Relaxed surfaces of HfSiO4 (I41/amd)

Miller indices refer to the conventional cell with roughly a = 6.6 Å, c = 6.0 Å. A slab's termination, or an adsorbate's site, needn't be the most stable one. Unless it was free, the lattice is the bulk crystal's, which may come from another functional.

A (213) slab (14 Hf, 56 O and 14 Si atoms), relaxed in r2SCAN:
84
Lattice="5.5296 0 0 -1.6122 14.1869 0 0 0 26.4788" pbc="T T F"
O 2.885 9.306 6.484
O 0.424 10.523 6.896
Si 1.783 9.919 7.473
Hf 4.431 9.467 7.738
O 1.951 3.241 7.904
O 4.875 4.095 7.927
O 4.288 0.834 8.211
O 4.053 7.734 8.538
O 1.085 8.771 8.517
O 2.883 10.729 8.452
Hf 3.68 2.784 8.593
O 2.194 5.888 9.086
Hf 0.889 4.34 9.18
Si 2.833 13.98 9.381
Si 3.518 6.619 9.574
O 1.681 12.828 9.562
O -0.641 10.025 9.816
O -1.32 13.168 9.765
O 4.784 5.69 10.036
Si 0.669 9.07 10.081
O -0.238 2.771 10.168
O 2.608 3.246 10.366
Hf 3.345 11.275 10.513
O 3.978 0.678 10.797
O 1.891 9.876 10.777
O 3.315 7.319 11.091
Hf 0.534 13.508 11.141
O 0.547 7.903 11.179
Si 5.125 1.758 11.381
O 1.041 4.823 11.504
O 0.944 0.869 11.638
Si 2.342 3.927 11.801
O -0.386 11.859 11.776
O 2.371 12.422 11.992
Hf -0.447 6.154 12.07
O 3.601 4.736 12.408
O 3.727 10.017 12.427
Hf 2.309 8.406 12.488
O 4.895 2.252 12.897
O 2.173 2.864 13.043
Si -0.492 10.76 12.985
O 0.997 14.038 13.169
O 0.84 9.873 13.253
O 1.275 6.86 13.379
Si 2.328 13.151 13.437
O 4.083 7.472 13.525
Hf 1.14 1.318 13.934
O -0.152 4.988 14.014
O 3.639 13.894 13.995
Hf 3.895 3.57 14.352
O -0.535 11.489 14.43
Si 1.106 5.797 14.621
O 2.222 12.052 14.646
O 2.504 8.855 14.784
O 2.407 4.901 14.918
Si 3.853 7.966 15.041
O 2.902 1.821 15.243
O 0.134 2.405 15.331
Hf 1.302 10.403 15.281
O -0.529 9.045 15.625
O -0.055 14.034 15.645
Hf 4.021 12.635 15.909
O 0.841 6.477 16.056
Si 2.78 0.654 16.341
O 3.686 6.953 16.254
O 4.194 4.034 16.386
O 2.478 13.886 16.606
O 3.156 10.743 16.657
Si -0.07 3.105 16.848
O 0.155 11.082 16.86
Si -0.997 9.93 17.041
Hf 2.56 5.384 17.242
O 1.255 3.836 17.336
Hf -0.232 6.94 17.829
O 2.363 0.953 17.905
O 4.925 1.99 17.884
O -1.047 13.182 17.97
O -0.84 8.89 18.211
O 4.103 5.629 18.495
O 1.498 6.483 18.518
Hf 4.547 0.257 18.684
Si 0.053 13.992 18.949
O 1.413 13.388 19.526
O 0.563 0.418 19.938

A (101) slab (6 Hf, 24 O and 6 Si atoms), relaxed in r2SCAN:
36
Lattice="5.5296 0 0 -1.6122 5.2893 0 0 0 27.1622" pbc="T T F"
O 2.88 2.381 7.691
O -1.091 4.485 7.691
Hf 1.501 0.936 7.864
O 1.508 5.026 8.166
Si 4.126 3.087 8.433
O -0.063 2.094 8.507
Si 1.433 5.082 9.744
O 1.708 0.782 9.882
O 3.992 3.186 10.107
O 4.318 0.372 10.548
O 1.25 3.695 10.548
Hf 0.176 1.917 10.838
Hf 3.003 3.919 11.912
O 0.52 0.148 12.269
O 1.969 2.104 12.269
O 4.721 2.647 12.504
Si 1.846 0.681 13.029
O 1.536 5.006 13.001
Si 4.603 2.734 14.133
O 3.301 3.698 14.162
O 1.728 0.768 14.658
O 4.48 1.311 14.893
O 0.399 3.266 14.893
Hf 1.834 4.785 15.25
Hf 0.743 1.497 16.324
O 2.13 3.043 16.614
O 3.587 5.009 16.614
O 2.457 0.228 17.055
O -0.789 2.632 17.28
Si 3.404 3.622 17.418
Si 2.323 0.327 18.729
O 0.982 1.32 18.655
O 3.328 3.678 18.997
Hf -0.582 2.479 19.298
O 3.569 1.034 19.471
O 0.398 4.219 19.471
